Relaxed point defects in LaRh6Sb4 (P-6m2)

Each is one defect in a periodic cell, named by the atoms that it adds and removes. Nearby atoms may have rearranged, and its site needn't be the most stable one. Unless it was free, the lattice is the bulk crystal's, which may come from another functional.

One La vacancy (La5Rh36Sb24), relaxed in r2SCAN:
65
Lattice="7.5761 0 -8.1665 -3.788 6.5611 -8.1665 3.788 6.5611 8.1665" pbc="T T T"
La 3.788 6.561 -12.272
Sb 3.812 4.02 -10.226
Rh 1.517 5.222 -10.218
Rh 6.083 5.264 -10.218
Sb 1.576 7.811 -10.226
Sb 5.977 7.852 -10.226
Rh 3.764 9.197 -10.218
Rh 2.301 3.046 -8.166
Rh 5.283 3.096 -8.172
Sb 0.026 4.359 -8.166
La 3.788 6.561 -8.158
Rh 0.04 6.999 -8.172
Rh 6.041 9.588 -8.172
Sb 5.495 1.195 -6.26
Sb -1.713 7.766 -6.26
Sb 7.582 10.722 -6.26
Rh 7.571 2.705 -6.118
Sb 3.794 4.003 -6.113
Rh -1.443 5.213 -6.118
Rh 1.515 5.236 -6.113
Rh 6.072 5.255 -6.113
Sb 1.57 7.835 -6.113
Sb 6 7.845 -6.113
Rh 3.777 9.192 -6.113
Rh 5.236 11.765 -6.118
Rh 3.788 0.456 -4.083
Rh 5.285 3.004 -4.13
Sb 0.005 4.377 -4.083
Sb 7.571 4.377 -4.083
La 3.788 6.561 -4.083
Rh -0.041 7.043 -4.13
Rh -1.499 9.614 -4.083
Rh 6.12 9.636 -4.13
Rh 9.075 9.614 -4.083
Sb 3.788 10.929 -4.083
Rh 2.291 3.004 -4.036
Rh 7.617 7.043 -4.036
Rh 1.456 9.636 -4.036
Sb 3.782 4.003 -2.054
Rh 6.061 5.236 -2.053
Rh 1.504 5.255 -2.053
Sb 1.576 7.845 -2.054
Sb 6.006 7.835 -2.054
Rh 3.799 9.192 -2.053
Rh 0.005 2.705 -2.048
Rh 9.019 5.213 -2.048
Rh 2.34 11.765 -2.048
Sb 2.081 1.195 -1.907
Sb 9.289 7.766 -1.907
Sb -0.006 10.722 -1.907
Rh 5.275 3.046 0
Rh 2.294 3.096 0.005
Sb 0 4.405 0
Sb 7.55 4.359 0
La 3.788 6.561 -0.009
Rh 0 7.031 0
Rh 7.536 6.999 0.005
Rh 1.535 9.588 0.005
Sb 3.764 4.02 2.059
Rh 6.059 5.222 2.051
Rh 1.493 5.264 2.051
Sb 6 7.811 2.059
Sb 1.599 7.852 2.059
Rh 3.812 9.197 2.051
La 3.788 6.561 4.105

One Rh vacancy (La6Rh35Sb24), relaxed in r2SCAN:
65
Lattice="7.5761 0 -8.1665 -3.788 6.5611 -8.1665 3.788 6.5611 8.1665" pbc="T T T"
La 3.778 6.547 -12.259
Sb 3.794 4.017 -10.217
Rh 1.503 5.223 -10.214
Rh 6.078 5.247 -10.185
Sb 1.597 7.807 -10.192
Sb 5.973 7.837 -10.23
Rh 3.774 9.215 -10.24
Rh 5.287 3.04 -8.173
Sb 0.011 4.373 -8.16
La 3.813 6.545 -8.18
Rh 0.003 7.011 -8.155
Rh 1.503 9.608 -8.16
Rh 6.078 9.596 -8.17
Sb 3.789 10.925 -8.18
La 7.577 13.105 -8.16
Rh 2.311 3.058 -8.14
Sb 7.524 4.408 -8.102
Sb 5.392 1.272 -6.123
Rh 7.592 2.649 -6.122
Sb 3.909 4.106 -6.12
Rh -1.507 5.223 -6.121
Rh 1.511 5.215 -6.114
Sb 5.975 7.684 -6.129
Sb -1.59 7.815 -6.123
Sb 1.62 7.813 -6.125
Rh 3.815 9.206 -6.135
Sb 7.564 10.554 -6.131
Rh 5.284 11.793 -6.133
Rh 3.783 0.452 -4.071
Rh 5.276 3.038 -4.062
Rh 2.305 3.06 -4.08
Sb 0.009 4.379 -4.069
Sb 7.521 4.402 -4.148
La 3.814 6.548 -4.07
Rh 0.007 7.016 -4.09
Rh 7.587 7.024 -4.077
Rh -1.513 9.623 -4.105
Rh 1.505 9.614 -4.095
Rh 6.084 9.592 -4.109
Rh 9.085 9.617 -4.081
Sb 3.794 10.926 -4.089
Rh 6.071 5.235 -2.064
Rh 9.053 5.23 -2.067
Sb 1.614 7.836 -2.058
Sb -0.01 10.594 -2.054
Sb 2.184 1.272 -2.03
Rh -0.003 2.667 -2.016
Sb 3.776 4.031 -2.02
Rh 1.482 5.246 -2.009
Sb 5.994 7.828 -2.033
Sb 9.193 7.814 -2.042
Rh 3.804 9.209 -2.036
Rh 2.293 11.798 -2.042
Rh 2.274 3.06 0.021
La 3.795 6.577 0.009
Rh 0.007 7.034 -0.021
Rh 7.578 7.006 -0.002
Rh 1.501 9.62 -0.012
Sb 3.801 4.03 2.04
Rh 1.501 5.223 2.039
Rh 6.087 5.254 2.038
Sb 1.594 7.817 2.04
Sb 6.006 7.856 2.048
Rh 3.793 9.21 2.05
La 3.804 6.569 4.077

One Sb vacancy (La6Rh36Sb23), relaxed in r2SCAN:
65
Lattice="7.5761 0 -8.1665 -3.788 6.5611 -8.1665 3.788 6.5611 8.1665" pbc="T T T"
La 3.876 6.597 -12.268
Sb 1.553 7.863 -10.329
Rh 1.472 5.268 -10.231
Rh 3.768 9.215 -10.237
Sb 3.777 4.102 -10.148
Rh 6.094 5.207 -10.147
Sb 5.916 7.777 -10.077
Rh 5.304 3.026 -8.166
Sb 0.015 4.387 -8.163
Rh 0.028 7.016 -8.247
La -3.697 6.595 -8.144
Rh 7.588 6.993 -8.081
Rh 6.052 9.6 -8.103
La 3.323 6.846 -7.945
Sb 5.425 1.271 -6.156
Sb 3.79 4.079 -6.165
Rh 7.709 2.574 -6.124
Rh -1.447 5.216 -6.114
Rh 6.097 5.228 -6.125
Rh 1.481 5.294 -6.117
Sb -1.343 7.795 -6.119
Sb 5.939 7.801 -6.085
Rh 3.732 9.193 -6.133
Sb 7.584 10.599 -6.093
Rh 5.309 11.819 -6.131
La 3.309 6.821 -4.305
Rh 5.314 3.054 -4.169
Rh 3.771 0.448 -4.147
Rh 2.288 3.081 -4.147
Sb -0.007 4.377 -4.063
Sb 7.626 4.362 -4.124
Rh 7.607 7.016 -4.084
Rh 6.074 9.621 -4.063
Sb 3.784 10.915 -4.086
Rh 0 6.996 -3.964
Rh -1.463 9.558 -4.016
Rh 1.514 9.59 -4.002
Rh 9.064 9.626 -4.046
Sb 3.799 4.111 -2.172
Sb 2.197 1.279 -2.101
Rh 6.113 5.241 -2.102
Sb 5.912 7.801 -2.102
Rh 0.003 2.642 -2.038
Rh 9.077 5.237 -2.045
Rh 1.48 5.251 -2.013
Sb 9.179 7.823 -2.042
Rh 3.75 9.213 -2.019
Sb -0.009 10.58 -1.982
Rh 2.287 11.802 -2.042
Sb 1.542 7.846 -1.92
Rh 2.355 3.049 -0.067
Rh 5.306 3.063 -0.12
Sb 0.036 4.337 0.041
Sb 7.57 4.378 -0.02
La 3.801 6.467 0.018
Rh 7.559 7.021 -0.037
Rh 6.069 9.612 -0.02
Rh 1.498 9.633 0.064
Sb 3.942 3.827 2.035
Rh 1.625 5.159 2.041
Rh 6.123 5.206 2.03
Sb 5.977 7.816 2.01
Rh 3.783 9.176 2.047
Sb 1.612 7.788 2.073
La 3.804 6.465 4.061
